Relaxed crystal structures

CeIr3B2 (P6/mmm), relaxed in PBE:
{"group": "P6/mmm", "cell": {"a": 5.515, "c": 3.132}, "sites": [["Ce", "1a", 0, 0, 0], ["Ir", "3g", 0.5, 0, 0.5], ["B", "2c", "1/3", "2/3", 0]]}

HfIr3B4 (P63/m), relaxed in PBE:
{"group": "P6_3/m", "cell": {"a": 7.607, "c": 3.524}, "sites": [["Hf", "2d", "2/3", "1/3", 0.25], ["Ir", "6h", 0.2569, 0.925, 0.25], ["B", "6h", 0.5517, 0.9491, 0.25], ["B", "2b", 0, 0, 0]]}

Ta2IrB2 (P4/mbm), relaxed in PBE:
{"group": "P4/mbm", "cell": {"a": 5.749, "c": 3.655}, "sites": [["Ta", "4g", 0.1736, 0.6736, 0], ["Ir", "2b", 0, 0, 0.5], ["B", "4h", 0.3844, 0.8844, 0.5]]}

Ta3IrB3 (Cmcm), relaxed in PBE:
{"group": "Cmcm", "cell": {"a": 3.327, "b": 8.88, "c": 11.278}, "sites": [["Ta", "8f", 0, 0.2884, 0.1079], ["Ta", "4c", 0, -0.0001, 0.25], ["Ir", "4a", 0, 0, 0], ["B", "8f", 0, 0.5925, 0.1098], ["B", "4c", 0, 0.7059, 0.25]]}

Ta2IrB2 (Cmmm), no spin, relaxed in PBE:
{"group": "Cmmm", "cell": {"a": 2.983, "b": 11.252, "c": 3.589}, "sites": [["Ta", "4j", 0, 0.3593, 0.5], ["Ir", "2a", 0, 0, 0], ["B", "4i", 0, 0.2072, 0]]}

Ta4IrB4 (C2/m), relaxed in PBE:
{"group": "C2/m", "cell": {"a": 8.857, "b": 3.313, "c": 7.667, "beta": 109.46}, "sites": [["Ta", "4i", 0.7607, 0, 0.1685], ["Ta", "4i", 0.1138, 0, 0.3924], ["Ir", "2a", 0, 0, 0], ["B", "4i", 0.4584, 0, 0.1735], ["B", "4i", 0.4077, 0, 0.3878]]}

Ta2IrB2 (Pnnm), no spin, relaxed in PBE:
{"group": "Pnnm", "cell": {"a": 9.587, "b": 7.456, "c": 3.365}, "sites": [["Ta", "4g", 0.1234, 0.6764, 0], ["Ta", "4g", 0.1407, 0.0746, 0], ["Ir", "4g", 0.3929, 0.8709, 0], ["B", "4g", 0.2324, 0.8722, 0.5], ["B", "4g", 0.0393, 0.8852, 0.5]]}

Ta4IrB4 (C2/m), relaxed in PBE:
{"group": "C2/m", "cell": {"a": 10.555, "b": 3.318, "c": 12.089, "beta": 93.96}, "sites": [["Ta", "4i", 0.6642, 0, 0.0638], ["Ta", "4i", 0.7943, 0, 0.2932], ["Ta", "4i", 0.5171, 0, 0.2813], ["Ta", "4i", 0.6396, 0, 0.5086], ["Ir", "4i", 0.9497, 0, 0.1032], ["B", "4i", 0.3115, 0, 0.1464], ["B", "4i", 0.1542, 0, 0.2085], ["B", "4i", 0.1588, 0, 0.3661], ["B", "4i", 0.9973, 0, 0.4217]]}

Ta3IrB4 (Pmmm), no spin, relaxed in PBE:
{"group": "Pmmm", "cell": {"a": 3.075, "b": 3.407, "c": 8.399}, "sites": [["Ir", "1a", 0, 0, 0], ["Ta", "2t", 0.5, 0.5, 0.1942], ["Ta", "1g", 0, 0.5, 0.5], ["B", "2q", 0, 0, 0.2802], ["B", "2s", 0.5, 0, 0.3914]]}

Nb4IrB4 (C2/m), no spin, relaxed in PBE:
{"group": "C2/m", "cell": {"a": 8.893, "b": 3.317, "c": 7.678, "beta": 109.46}, "sites": [["Nb", "4i", 0.7606, 0, 0.1676], ["Nb", "4i", 0.1137, 0, 0.3921], ["Ir", "2a", 0, 0, 0], ["B", "4i", 0.4592, 0, 0.1734], ["B", "4i", 0.4098, 0, 0.3882]]}

NbB (Cmcm), no spin, relaxed in PBE:
{"group": "Cmcm", "cell": {"a": 3.306, "b": 8.758, "c": 3.17}, "sites": [["Nb", "4c", 0, 0.1452, 0.25], ["B", "4c", 0, 0.4419, 0.25]]}

Nb4IrB4 (C2/m), relaxed in PBE:
{"group": "C2/m", "cell": {"a": 8.893, "b": 3.317, "c": 7.678, "beta": 109.46}, "sites": [["Nb", "4i", 0.7606, 0, 0.1676], ["Nb", "4i", 0.1137, 0, 0.3921], ["Ir", "2a", 0, 0, 0], ["B", "4i", 0.4592, 0, 0.1734], ["B", "4i", 0.4098, 0, 0.3882]]}
